Relaxed point defects in ZnMoO4 (P2/c)

Each is one defect in a periodic cell, named by the atoms that it adds and removes. Nearby atoms may have rearranged, and its site needn't be the most stable one. Unless it was free, the lattice is the bulk crystal's, which may come from another functional.

Ge in place of one Zn atom (GeMo16O64Zn15, charge +2), loosely relaxed in r2SCAN:
96
Lattice="9.3536 -5.7418 -0.0013 -9.3536 -5.7418 0.0013 0.0201 -5.7418 -9.7385" pbc="T T T"
O -3.325 -14.957 -9.463
O 1.215 -15.058 -9.354
O -3.336 -9.176 -9.435
O 1.338 -9.175 -9.449
O -3.494 -12.188 -9.264
O 1.15 -12.19 -9.274
O 5.841 -12.203 -9.288
O 1.109 -6.324 -9.214
Mo -2.277 -13.256 -8.558
Ge 0.018 -16.227 -8.522
Mo 2.314 -13.258 -8.485
Zn -4.644 -10.387 -8.517
Zn 0.019 -10.371 -8.522
Zn 4.68 -10.388 -8.528
Mo -2.308 -7.504 -8.529
Mo 2.344 -7.504 -8.516
O -5.805 -12.203 -7.757
O -1.112 -12.189 -7.771
O 3.531 -12.189 -7.78
O -1.073 -6.324 -7.831
O -1.179 -15.058 -7.691
O -5.992 -9.216 -7.581
O -1.301 -9.175 -7.596
O 3.372 -9.177 -7.609
O 1.319 -13.721 -6.981
O 6.103 -8.06 -7.028
O -3.309 -7.965 -7.008
O 1.326 -7.985 -7.02
O 1.08 -4.968 -6.955
O 5.856 -10.778 -6.871
O -3.511 -10.774 -6.849
O 1.17 -10.749 -6.849
Zn -0.009 -12.531 -6.066
Mo -6.998 -9.683 -6.076
Mo -2.322 -9.704 -6.086
Mo 2.368 -9.693 -6.088
Mo 7.008 -9.709 -6.073
Zn 4.729 -6.862 -6.107
Zn -4.684 -6.835 -6.092
Zn -0.004 -6.821 -6.089
O -5.852 -10.799 -5.351
O 3.555 -10.789 -5.356
O -1.135 -5.047 -5.357
O -1.126 -10.775 -5.337
O -6.002 -8.049 -5.183
O -1.307 -8.01 -5.159
O 3.371 -8.007 -5.167
O 8.044 -8.023 -5.158
O 6.005 -9.268 -4.59
O -8.03 -9.225 -4.581
O -3.347 -9.239 -4.576
O 1.346 -9.215 -4.572
O 1.166 -12.185 -4.398
O -3.532 -6.473 -4.404
O 5.834 -6.478 -4.42
O 1.162 -6.425 -4.426
Zn -4.668 -10.451 -3.652
Zn 4.685 -10.467 -3.653
Mo -2.322 -7.534 -3.659
Mo 2.326 -7.521 -3.669
Zn -0.007 -4.662 -3.656
Zn 0.023 -10.403 -3.649
Mo -7.014 -7.535 -3.646
Mo 7.044 -7.521 -3.638
O -1.144 -12.168 -2.88
O -5.805 -6.473 -2.901
O 3.537 -6.478 -2.887
O -1.149 -6.442 -2.908
O 3.365 -9.268 -2.717
O -5.989 -9.239 -2.728
O -1.306 -9.223 -2.724
O -1.33 -3.473 -2.734
O -3.334 -8.047 -2.121
O 1.326 -8.023 -2.149
O 5.999 -8.007 -2.141
O 1.324 -2.269 -2.146
O 5.868 -5.057 -1.955
O 1.143 -5.033 -1.968
O 1.151 -10.788 -1.949
O -3.539 -5.047 -1.949
Mo -2.341 -9.682 -1.229
Mo 2.362 -9.71 -1.234
Zn 4.64 -6.862 -1.2
Zn -4.654 -6.834 -1.212
Zn 0.026 -6.788 -1.239
Mo -2.351 -3.951 -1.217
Mo 2.339 -3.961 -1.22
Zn 0.021 -1.081 -1.217
O -1.153 -5.007 -0.456
O 3.528 -5.032 -0.456
O -5.84 -5.038 -0.435
O -1.064 -10.708 -0.35
O 3.267 -8.061 -0.279
O -1.302 -7.978 -0.325
O -1.31 -2.243 -0.286
O 3.325 -2.223 -0.297

Ge in place of one Zn atom (GeMo16O64Zn15, charge +1, atomic moments summing to 0.9 μB), loosely relaxed in r2SCAN:
96
Lattice="9.3536 -5.7418 -0.0013 -9.3536 -5.7418 0.0013 0.0201 -5.7418 -9.7385" pbc="T T T"
O 1.226 -15.058 -9.368
O -3.316 -14.954 -9.442
O -3.333 -9.184 -9.432
O 1.338 -9.188 -9.447
O -3.491 -12.187 -9.27
O 1.156 -12.201 -9.266
O 5.837 -12.184 -9.269
O 1.115 -6.352 -9.222
Ge 0.021 -16.238 -8.517
Mo -2.291 -13.263 -8.548
Mo 2.335 -13.265 -8.483
Zn -4.653 -10.392 -8.515
Zn 0.023 -10.385 -8.516
Zn 4.701 -10.392 -8.517
Mo -2.312 -7.511 -8.528
Mo 2.356 -7.512 -8.505
O -5.794 -12.186 -7.763
O -1.111 -12.201 -7.764
O 3.535 -12.19 -7.761
O -1.07 -6.351 -7.812
O -1.183 -15.057 -7.665
O -5.994 -9.215 -7.589
O -1.294 -9.188 -7.587
O 3.378 -9.187 -7.602
O 1.322 -13.738 -6.982
O -3.314 -7.979 -7.002
O 1.328 -8.003 -7.011
O 6.089 -8.047 -7.02
O 1.092 -5.004 -6.917
O -3.507 -10.776 -6.847
O 1.17 -10.763 -6.844
O 5.851 -10.776 -6.848
Zn 0 -12.544 -6.066
Mo -7.001 -9.682 -6.073
Mo -2.319 -9.7 -6.085
Mo 2.363 -9.695 -6.086
Mo 7.02 -9.705 -6.062
Zn -4.666 -6.831 -6.08
Zn 0.01 -6.823 -6.084
Zn 4.72 -6.833 -6.099
O -5.829 -10.793 -5.351
O -1.126 -10.775 -5.33
O 3.552 -10.786 -5.347
O -1.127 -5.038 -5.333
O -5.989 -8.041 -5.161
O -1.302 -8.006 -5.156
O 3.378 -8.007 -5.164
O 8.042 -8.017 -5.154
O 6.006 -9.253 -4.57
O -8.033 -9.219 -4.572
O -3.34 -9.229 -4.573
O 1.344 -9.217 -4.572
O 1.165 -12.188 -4.399
O -3.521 -6.462 -4.396
O 5.835 -6.466 -4.409
O 1.169 -6.435 -4.415
Mo -2.317 -7.532 -3.652
Mo 2.344 -7.525 -3.661
Zn 4.69 -10.458 -3.648
Zn -4.663 -10.429 -3.647
Zn 0.019 -10.408 -3.648
Mo -7.01 -7.534 -3.641
Mo 7.033 -7.524 -3.634
Zn 0.007 -4.667 -3.643
O -1.144 -12.177 -2.88
O -5.806 -6.465 -2.896
O 3.543 -6.468 -2.885
O -1.139 -6.445 -2.894
O 3.371 -9.256 -2.726
O -5.99 -9.232 -2.721
O -1.297 -9.218 -2.721
O -1.32 -3.474 -2.723
O -3.34 -8.039 -2.132
O 1.335 -8.019 -2.142
O 5.999 -8.006 -2.133
O 1.327 -2.266 -2.138
O 1.152 -10.782 -1.96
O 1.151 -5.035 -1.962
O 5.852 -5.051 -1.943
O -3.527 -5.042 -1.946
Mo -2.33 -9.681 -1.221
Mo 2.358 -9.707 -1.233
Zn -4.661 -6.83 -1.211
Zn 0.028 -6.802 -1.226
Zn 4.656 -6.835 -1.195
Mo -2.338 -3.952 -1.208
Mo 2.344 -3.959 -1.209
Zn 0.017 -1.082 -1.211
O -1.069 -10.743 -0.379
O -5.826 -5.034 -0.444
O -1.146 -5.019 -0.448
O 3.532 -5.035 -0.446
O -1.299 -7.994 -0.312
O 3.286 -8.049 -0.276
O -1.305 -2.259 -0.284
O 3.339 -2.237 -0.293

Ge in place of one Zn atom (GeMo40O160Zn39), relaxed in r2SCAN:
240
Lattice="-14.0404 0 4.8712 -4.6467 0 -14.6071 -9.3436 -11.4836 -4.8679" pbc="T T T"
Ge -13.991 -10.508 -18.259
O -15.198 -9.329 -17.405
O -12.921 -10.765 -16.653
O -12.686 -7.999 -16.72
O -17.52 -10.781 -16.581
Mo -16.346 -9.707 -15.801
Mo -11.679 -9.681 -15.817
Zn -14.017 -6.801 -15.806
O -24.508 -10.784 -15.066
O -19.822 -10.776 -15.071
O -15.139 -10.785 -15.077
O -10.462 -5.037 -15.07
O -19.994 -8.007 -14.902
O -15.322 -8.027 -14.901
O -10.648 -8.035 -14.892
O -17.362 -9.256 -14.307
O -22.041 -9.218 -14.315
O -12.705 -9.222 -14.317
O -7.988 -3.446 -14.306
O -17.533 -6.483 -14.161
O -12.857 -6.449 -14.142
Zn -23.367 -10.41 -13.384
Zn -18.703 -10.439 -13.37
Zn -14.013 -10.427 -13.384
Mo -21.017 -7.527 -13.39
Mo -16.332 -7.533 -13.378
Mo -11.669 -7.525 -13.378
Zn -14.001 -4.659 -13.386
Zn -9.314 -4.651 -13.397
Mo -11.658 -1.78 -13.394
Mo -6.98 -1.768 -13.406
O -5.728 -0.622 -12.683
O -19.83 -6.44 -12.643
O -15.151 -6.441 -12.641
O -10.476 -6.445 -12.641
O -10.474 -0.702 -12.636
O -24.699 -9.21 -12.466
O -20.009 -9.211 -12.467
O -15.331 -9.22 -12.471
O -10.66 -9.22 -12.472
O -15.327 -3.469 -12.466
O -10.645 -3.47 -12.466
O -22.042 -8.002 -11.876
O -17.364 -8.005 -11.876
O -12.69 -8.003 -11.872
O -12.683 -2.263 -11.882
O -7.983 -2.234 -11.879
O -22.218 -10.771 -11.709
O -17.538 -10.779 -11.7
O -12.865 -10.778 -11.707
O -22.215 -5.026 -11.699
O -17.54 -5.035 -11.715
O -12.86 -5.032 -11.707
O -8.182 -5.017 -11.713
Mo -21.029 -9.696 -10.95
Mo -11.673 -9.704 -10.954
Zn -18.688 -6.808 -10.953
Zn -9.328 -6.795 -10.961
Mo -21.012 -3.955 -10.953
Mo -11.668 -3.951 -10.956
Mo -16.359 -3.949 -10.953
Mo -6.978 -3.948 -10.956
Zn -14.007 -1.079 -10.954
Zn -9.335 -1.074 -10.958
Zn -4.667 -1.079 -10.952
Mo -16.349 -9.7 -10.946
Zn -23.363 -6.821 -10.938
Zn -14.011 -6.793 -10.949
O -24.525 -10.793 -10.235
O -19.834 -10.774 -10.2
O -15.155 -10.774 -10.199
O -19.828 -5.04 -10.195
O -15.157 -5.021 -10.198
O -10.477 -5.031 -10.202
O -20.012 -8.005 -10.029
O -15.331 -8.002 -10.035
O -10.65 -8.004 -10.039
O -19.993 -2.266 -10.035
O -10.656 -2.263 -10.03
O -5.977 -2.266 -10.026
O -15.357 -2.236 -10.033
O -17.384 -3.454 -9.454
O -22.052 -9.215 -9.442
O -17.367 -9.215 -9.44
O -12.684 -9.221 -9.439
O -12.694 -3.469 -9.445
O -8.011 -3.467 -9.443
O -22.222 -6.44 -9.266
O -17.541 -6.442 -9.272
O -12.862 -6.444 -9.27
O -8.187 -6.439 -9.274
O -12.866 -0.702 -9.277
O -8.192 -0.704 -9.273
O -3.506 -0.696 -9.289
O -17.61 -0.623 -9.23
Zn -23.384 -10.41 -8.532
Zn -18.693 -10.415 -8.52
Zn -14.002 -10.416 -8.502
Mo -21.028 -7.519 -8.516
Mo -16.35 -7.52 -8.521
Mo -11.667 -7.522 -8.531
Zn -18.691 -4.663 -8.518
Zn -14.023 -4.651 -8.517
Zn -9.334 -4.656 -8.522
Mo -16.361 -1.771 -8.505
Mo -11.681 -1.78 -8.518
Mo -7.008 -1.785 -8.517
O -19.838 -6.443 -7.763
O -15.157 -6.439 -7.772
O -10.48 -6.445 -7.768
O -15.165 -0.676 -7.779
O -10.484 -0.703 -7.764
O -5.807 -0.709 -7.766
O -20.014 -9.215 -7.598
O -15.329 -9.213 -7.597
O -10.634 -9.22 -7.594
O -19.995 -3.452 -7.584
O -10.663 -3.473 -7.596
O -5.982 -3.484 -7.59
O -15.349 -3.447 -7.603
O -22.05 -8.003 -7.005
O -17.368 -8.004 -7.007
O -12.689 -8.032 -7.018
O -8.019 -8.026 -7.012
O -17.386 -2.267 -7.006
O -12.704 -2.261 -7.012
O -8.022 -2.269 -7.009
O -22.226 -10.774 -6.84
O -17.547 -10.775 -6.841
O -12.856 -10.792 -6.804
O -17.55 -5.039 -6.842
O -12.876 -5.035 -6.841
O -8.195 -5.042 -6.835
Mo -21.032 -9.701 -6.09
Mo -16.354 -9.697 -6.089
Mo -11.66 -9.679 -6.094
Zn -18.691 -6.812 -6.077
Zn -14.014 -6.817 -6.101
Zn -9.32 -6.799 -6.098
Mo -16.365 -3.956 -6.086
Mo -11.682 -3.958 -6.085
Mo -6.997 -3.967 -6.08
Zn -14.032 -1.059 -6.09
Zn -9.345 -1.076 -6.078
Zn -4.665 -1.074 -6.085
O -24.518 -10.779 -5.334
O -19.842 -10.781 -5.339
O -15.162 -10.771 -5.331
O -10.416 -10.762 -5.26
O -5.815 -5.058 -5.327
O -19.839 -5.037 -5.324
O -15.164 -5.027 -5.337
O -10.493 -5.036 -5.331
O -20.017 -8.009 -5.161
O -15.336 -8.001 -5.161
O -10.651 -7.997 -5.191
O -15.341 -2.265 -5.16
O -10.67 -2.267 -5.165
O -5.986 -2.274 -5.163
O -22.05 -9.219 -4.568
O -17.371 -9.212 -4.573
O -12.679 -9.207 -4.573
O -17.38 -3.474 -4.576
O -12.703 -3.475 -4.574
O -8.022 -3.482 -4.573
O -8.139 -9.327 -4.505
O -8.214 -6.473 -4.397
O -17.547 -6.442 -4.396
O -12.867 -6.447 -4.414
O -12.88 -0.701 -4.405
O -8.199 -0.71 -4.404
O -3.527 -0.696 -4.401
Zn -23.369 -10.425 -3.659
Zn -18.676 -10.44 -3.67
Zn -14.012 -10.406 -3.656
Mo -21.05 -7.529 -3.66
Mo -11.671 -7.529 -3.688
Zn -14.033 -4.661 -3.652
Zn -9.348 -4.673 -3.652
Mo -16.361 -1.776 -3.654
Mo -11.693 -1.783 -3.655
Mo -7.003 -1.785 -3.65
Mo -16.357 -7.527 -3.648
Mo -7.022 -7.531 -3.616
Zn -18.696 -4.673 -3.645
Zn -4.661 -4.671 -3.647
O -19.847 -6.479 -2.881
O -15.151 -6.459 -2.894
O -10.477 -6.475 -2.904
O -5.823 -6.451 -2.89
O -15.168 -0.695 -2.904
O -10.496 -0.711 -2.9
O -5.814 -0.702 -2.901
O -20.017 -9.26 -2.735
O -15.34 -9.218 -2.726
O -15.346 -3.47 -2.725
O -10.671 -3.483 -2.728
O -5.99 -3.477 -2.729
O -12.632 -8.055 -2.154
O -17.385 -8.008 -2.137
O -17.381 -2.259 -2.143
O -12.709 -2.273 -2.141
O -8.024 -2.269 -2.139
O -3.351 -2.263 -2.144
O -22.24 -10.785 -1.962
O -17.558 -10.778 -1.97
O -12.877 -5.056 -1.975
O -17.557 -5.034 -1.968
O -8.2 -5.038 -1.972
Mo -21.029 -9.707 -1.242
Mo -16.368 -9.7 -1.216
Zn -18.725 -6.833 -1.199
Zn -14.007 -6.831 -1.232
Mo -16.368 -3.956 -1.215
Mo -11.693 -3.968 -1.222
Mo -7.01 -3.96 -1.218
Zn -14.032 -1.075 -1.221
Zn -9.351 -1.081 -1.224
Zn -4.663 -1.055 -1.215
O -15.178 -5.033 -0.463
O -10.496 -5.042 -0.466
O -20.103 -8.057 -0.281
O -15.354 -2.26 -0.289
O -10.673 -2.272 -0.296
O -5.989 -2.262 -0.293
O -17.39 -3.472 0.295
O -12.711 -3.484 0.287
O -8.029 -3.474 0.292
O -17.58 -6.462 0.464
O -12.887 -0.709 0.462
O -8.209 -0.705 0.458
O -3.527 -0.673 0.475
Zn -14.037 -4.672 1.21
Mo -16.374 -1.776 1.222
Mo -11.689 -1.786 1.213
O -15.187 -0.695 1.982
O -10.502 -0.706 1.967
O -15.353 -3.473 2.144
O -12.716 -2.265 2.723
Zn -14.025 -1.075 3.648

Ge in place of one Zn atom (GeMo16O64Zn15, charge +2), loosely relaxed in HSE06:
96
Lattice="9.3536 -5.7418 -0.0013 -9.3536 -5.7418 0.0013 0.0201 -5.7418 -9.7385" pbc="T T T"
O -3.311 -14.955 -9.474
O 1.349 -9.166 -9.458
O 1.222 -15.064 -9.359
O -3.322 -9.166 -9.445
O 1.16 -12.204 -9.257
O 5.856 -12.217 -9.273
O -3.479 -12.206 -9.246
O 1.11 -6.326 -9.197
Mo -2.269 -13.264 -8.564
Ge 0.017 -16.208 -8.523
Mo 2.305 -13.264 -8.481
Zn -4.64 -10.373 -8.518
Zn 0.019 -10.354 -8.522
Zn 4.677 -10.373 -8.526
Mo -2.303 -7.5 -8.527
Mo 2.338 -7.5 -8.516
O -5.819 -12.217 -7.773
O -1.122 -12.204 -7.788
O 3.516 -12.207 -7.799
O -1.075 -6.326 -7.848
O -1.186 -15.064 -7.685
O -6.006 -9.214 -7.569
O -1.312 -9.166 -7.587
O 3.359 -9.166 -7.6
O 1.332 -13.722 -6.989
O 6.124 -8.068 -7.039
O -3.293 -7.962 -7.021
O 1.339 -7.984 -7.03
O 1.08 -4.952 -6.954
O 5.871 -10.763 -6.855
O -3.498 -10.757 -6.834
O 1.183 -10.731 -6.834
Zn -0.008 -12.542 -6.066
Mo -7.008 -9.681 -6.082
Mo -2.321 -9.696 -6.088
Mo 2.37 -9.688 -6.089
Mo 7.008 -9.707 -6.069
Zn 4.735 -6.878 -6.107
Zn -4.687 -6.849 -6.091
Zn -0.005 -6.829 -6.087
O -5.873 -10.782 -5.371
O -1.139 -10.761 -5.358
O 3.543 -10.775 -5.374
O -1.148 -5.031 -5.369
O -6.019 -8.058 -5.178
O 3.36 -8.01 -5.158
O -1.319 -8.013 -5.148
O 8.034 -8.027 -5.146
O 6.017 -9.27 -4.601
O -8.02 -9.226 -4.591
O -3.334 -9.235 -4.589
O 1.359 -9.212 -4.583
O 1.182 -12.203 -4.384
O -3.519 -6.494 -4.386
O 5.847 -6.493 -4.402
O 1.176 -6.444 -4.407
Zn 4.685 -10.463 -3.653
Zn -4.668 -10.437 -3.652
Zn 0.024 -10.394 -3.654
Mo -2.322 -7.542 -3.656
Mo 2.325 -7.53 -3.667
Zn -0.007 -4.654 -3.651
Mo -7.014 -7.543 -3.648
Mo 7.044 -7.53 -3.639
O -1.159 -12.186 -2.899
O -5.817 -6.494 -2.919
O -1.164 -6.46 -2.924
O 3.523 -6.494 -2.906
O 3.353 -9.271 -2.706
O -6.003 -9.235 -2.716
O -1.317 -9.225 -2.713
O -1.342 -3.47 -2.724
O 1.336 -8.027 -2.161
O 1.336 -2.271 -2.158
O -3.319 -8.057 -2.127
O 6.009 -8.009 -2.149
O 1.163 -10.773 -1.936
O -3.527 -5.032 -1.931
O 1.156 -5.019 -1.947
O 5.89 -5.038 -1.935
Mo -2.329 -9.678 -1.222
Mo 2.361 -9.707 -1.238
Zn 4.634 -6.878 -1.2
Zn -4.651 -6.849 -1.213
Zn 0.024 -6.8 -1.24
Mo 2.338 -3.955 -1.218
Mo -2.353 -3.946 -1.217
Zn 0.021 -1.088 -1.219
O -5.856 -5.023 -0.45
O -1.167 -4.988 -0.471
O 3.514 -5.016 -0.47
O -1.065 -10.693 -0.352
O 3.246 -8.069 -0.268
O -1.315 -7.979 -0.317
O -1.323 -2.242 -0.275
O 3.309 -2.22 -0.285

Ge in place of one Zn atom (GeMo16O64Zn15, charge +1, atomic moments summing to 0.9 μB), loosely relaxed in HSE06:
96
Lattice="9.3536 -5.7418 -0.0013 -9.3536 -5.7418 0.0013 0.0201 -5.7418 -9.7385" pbc="T T T"
O -3.3 -14.96 -9.478
O 1.333 -9.164 -9.472
O 1.233 -15.037 -9.362
O -3.358 -9.21 -9.438
O -3.437 -12.231 -9.268
O 1.163 -12.193 -9.26
O 5.84 -12.227 -9.269
O 1.035 -6.276 -9.192
Mo -2.241 -13.284 -8.576
Ge 0.074 -16.247 -8.547
Mo 2.306 -13.258 -8.485
Zn -4.687 -10.436 -8.501
Zn 4.671 -10.361 -8.532
Zn 0.017 -10.338 -8.527
Mo -2.323 -7.516 -8.517
Mo 2.354 -7.511 -8.467
O -1.103 -12.215 -7.793
O 3.513 -12.195 -7.797
O -5.728 -12.145 -7.813
O -1.127 -6.365 -7.821
O -1.152 -15.109 -7.705
O -6.007 -9.193 -7.565
O -1.325 -9.181 -7.586
O 3.374 -9.151 -7.567
O 1.327 -13.712 -6.995
O 6.158 -8.087 -7.047
O -3.316 -7.985 -7.009
O 1.299 -8.001 -7.007
O 5.876 -10.77 -6.857
O 1.097 -4.955 -6.933
O -3.481 -10.771 -6.825
O 1.178 -10.731 -6.837
Zn 4.719 -6.897 -6.161
Zn -0.01 -12.537 -6.062
Mo -6.999 -9.673 -6.083
Mo -2.327 -9.7 -6.081
Mo 2.355 -9.677 -6.085
Mo 7.022 -9.712 -6.081
Zn -4.693 -6.849 -6.09
Zn -0.007 -6.83 -6.082
O -5.869 -10.769 -5.364
O -1.137 -10.765 -5.351
O 3.536 -10.764 -5.373
O -1.137 -5.034 -5.363
O -6.021 -8.044 -5.179
O 3.361 -8.003 -5.151
O -1.32 -8.015 -5.143
O 8.043 -8.035 -5.141
O 6.023 -9.287 -4.613
O -8.022 -9.214 -4.596
O -3.339 -9.241 -4.582
O 1.358 -9.206 -4.571
O 1.174 -12.193 -4.389
O -3.519 -6.494 -4.389
O 5.847 -6.52 -4.418
O 1.177 -6.436 -4.404
Zn 4.674 -10.458 -3.655
Zn 0.024 -10.396 -3.656
Mo -2.324 -7.544 -3.655
Mo 2.332 -7.519 -3.667
Zn -4.68 -10.433 -3.649
Mo -7.023 -7.541 -3.648
Mo 7.045 -7.54 -3.635
Zn 0.007 -4.632 -3.634
O -1.162 -12.203 -2.883
O -5.822 -6.482 -2.934
O -1.165 -6.457 -2.924
O 3.531 -6.478 -2.911
O 3.356 -9.25 -2.709
O -6 -9.219 -2.725
O -1.313 -9.225 -2.721
O -1.36 -3.48 -2.719
O 1.338 -8.005 -2.162
O 1.32 -2.259 -2.174
O -3.315 -8.054 -2.13
O 5.995 -8.017 -2.149
O 1.155 -10.746 -1.949
O -3.537 -5.044 -1.937
O 1.167 -4.987 -1.944
O 5.896 -5.043 -1.945
Mo -2.324 -9.686 -1.229
Mo 2.357 -9.692 -1.238
Zn -4.68 -6.882 -1.21
Zn 4.627 -6.873 -1.198
Zn 0.037 -6.768 -1.249
Mo -2.379 -3.951 -1.204
Mo 2.362 -3.922 -1.195
Zn 0.042 -1.098 -1.163
O -5.864 -5.031 -0.492
O -1.176 -4.992 -0.474
O 3.529 -5.026 -0.471
O -1.079 -10.689 -0.357
O 3.251 -8.062 -0.268
O -1.29 -7.986 -0.335
O -1.353 -2.258 -0.268
O 3.319 -2.247 -0.317

Ge in place of one Zn atom (GeMo16O64Zn15), loosely relaxed in HSE06:
96
Lattice="9.3536 -5.7418 -0.0013 -9.3536 -5.7418 0.0013 0.0201 -5.7418 -9.7385" pbc="T T T"
O 1.344 -14.942 -9.48
O 1.358 -9.234 -9.456
O -3.312 -14.953 -9.44
O -3.321 -9.222 -9.443
O -3.495 -12.2 -9.268
O 1.207 -6.525 -9.293
O 1.186 -12.218 -9.25
O 5.852 -12.192 -9.249
Ge 0.021 -16.119 -8.522
Mo -2.331 -13.263 -8.521
Mo 2.375 -13.271 -8.51
Zn -4.661 -10.392 -8.514
Zn 0.023 -10.395 -8.515
Zn 4.707 -10.39 -8.521
Mo -2.343 -7.552 -8.522
Mo 2.386 -7.553 -8.513
O -5.809 -12.197 -7.786
O -1.142 -12.213 -7.779
O 3.538 -12.206 -7.765
O -1.164 -6.526 -7.741
O -1.307 -14.939 -7.559
O -6 -9.219 -7.594
O -1.314 -9.232 -7.577
O 3.364 -9.226 -7.59
O 1.344 -13.778 -7.019
O -3.349 -8.031 -7.015
O 1.356 -8.026 -7.018
O 6.019 -8.001 -7.018
O -3.496 -10.774 -6.821
O 1.176 -10.775 -6.821
O 5.846 -10.748 -6.816
O 1.222 -5.066 -6.724
Zn 0.016 -12.588 -6.082
Mo -6.973 -9.682 -6.057
Mo -2.323 -9.702 -6.085
Mo 2.347 -9.7 -6.085
Mo 7.005 -9.677 -6.055
Zn 0.032 -6.851 -6.078
Zn -4.649 -6.834 -6.073
Zn 4.688 -6.808 -6.078
O -5.778 -10.753 -5.339
O -1.146 -10.761 -5.337
O 3.53 -10.76 -5.349
O -1.155 -4.999 -5.337
O -1.316 -8.004 -5.15
O 3.358 -8.004 -5.16
O -5.983 -8.005 -5.133
O 8.023 -8.004 -5.145
O -8.004 -9.205 -4.567
O -3.325 -9.205 -4.583
O 1.345 -9.215 -4.586
O 6.005 -9.208 -4.559
O 1.173 -12.209 -4.389
O 1.171 -6.463 -4.378
O 5.849 -6.456 -4.378
O -3.501 -6.449 -4.386
Mo -2.321 -7.523 -3.654
Mo 2.36 -7.526 -3.658
Zn -4.661 -10.37 -3.648
Zn 0.009 -10.388 -3.644
Zn 4.69 -10.417 -3.647
Mo -7.006 -7.527 -3.639
Mo 7.019 -7.523 -3.638
Zn 0.015 -4.648 -3.65
O -1.145 -12.204 -2.913
O -5.827 -6.453 -2.906
O -1.148 -6.463 -2.906
O 3.53 -6.46 -2.915
O -6.002 -9.211 -2.709
O -1.324 -9.2 -2.725
O 3.372 -9.211 -2.737
O -1.32 -3.472 -2.708
O -3.346 -8.003 -2.159
O 1.355 -8.008 -2.151
O 6.02 -8.004 -2.137
O 1.342 -2.27 -2.145
O 1.178 -10.747 -1.959
O 1.169 -5.025 -1.954
O 5.809 -5.008 -1.952
O -3.506 -5.017 -1.943
Mo -2.356 -9.674 -1.235
Mo 2.371 -9.681 -1.243
Zn -4.681 -6.835 -1.217
Zn 0.013 -6.846 -1.212
Zn 4.689 -6.813 -1.215
Mo -2.322 -3.956 -1.209
Mo 2.347 -3.963 -1.21
Zn -0.003 -1.113 -1.219
O -1.189 -10.792 -0.56
O -5.825 -5.009 -0.478
O -1.152 -5.028 -0.469
O 3.52 -5.034 -0.47
O -1.323 -8.025 -0.275
O 3.356 -8.006 -0.277
O -1.332 -2.28 -0.278
O 3.371 -2.292 -0.28
